Relaxed surfaces of CaZn2P2 (P-3m1)

Miller indices refer to the conventional cell with roughly a = 4.0 Å, c = 6.8 Å. A slab's termination, or an adsorbate's site, needn't be the most stable one. Unless it was free, the lattice is the bulk crystal's, which may come from another functional.

A (0001) slab with CO added as an adsorbate (CCa6OP12Zn12), relaxed in r2SCAN with the first 21 atoms held:
32
Lattice="0 6.9518 0 -6.0204 3.4759 0 0 0 26.828" pbc="T T F"
Zn -4.014 2.317 6.502
Zn 0 2.317 6.502
Zn -2.007 5.793 6.502
P -2.007 1.159 6.867
P -4.014 4.635 6.867
P 0 4.635 6.867
Ca 0 0 8.767
Ca -2.007 3.476 8.767
Ca -4.014 6.952 8.767
P -4.014 2.317 10.552
P 0 2.317 10.552
P -2.007 5.793 10.552
Zn -2.007 1.159 11.257
Zn -4.014 4.635 11.257
Zn 0 4.635 11.257
Zn -4.014 2.317 13.072
Zn 0 2.317 13.072
Zn -2.007 5.793 13.072
P -2.007 1.159 13.776
P -4.014 4.635 13.776
P 0 4.635 13.776
Ca -6.002 3.487 15.569
Ca -2.026 3.488 15.569
Ca -4.013 6.929 15.569
P -0.01 2.323 17.459
P -1.996 5.799 17.455
P -4.013 9.257 17.459
Zn -2.007 1.158 17.819
Zn 0 4.635 17.819
Zn -4.013 4.636 17.993
C -4.038 4.601 20.084
O -4.069 4.558 21.211

A (0001) slab with CO added as an adsorbate (CCa6OP12Zn12), relaxed in r2SCAN with the first 21 atoms held:
32
Lattice="0 6.9518 0 -6.0204 3.4759 0 0 0 26.828" pbc="T T F"
Zn -4.014 2.317 6.502
Zn 0 2.317 6.502
Zn -2.007 5.793 6.502
P -2.007 1.159 6.867
P -4.014 4.635 6.867
P 0 4.635 6.867
Ca 0 0 8.767
Ca -2.007 3.476 8.767
Ca -4.014 6.952 8.767
P -4.014 2.317 10.552
P 0 2.317 10.552
P -2.007 5.793 10.552
Zn -2.007 1.159 11.257
Zn -4.014 4.635 11.257
Zn 0 4.635 11.257
Zn -4.014 2.317 13.072
Zn 0 2.317 13.072
Zn -2.007 5.793 13.072
P -2.007 1.159 13.776
P -4.014 4.635 13.776
P 0 4.635 13.776
Ca -2.005 3.475 15.568
Ca -4.013 6.953 15.568
Ca -0.001 6.951 15.569
P -4.013 2.317 17.488
P 0 2.318 17.489
P -2.007 5.793 17.466
Zn -4.01 4.636 17.829
Zn -0.002 4.638 17.843
Zn -2.005 8.107 17.842
C -5.685 3.596 20.874
O -4.812 4.117 21.36
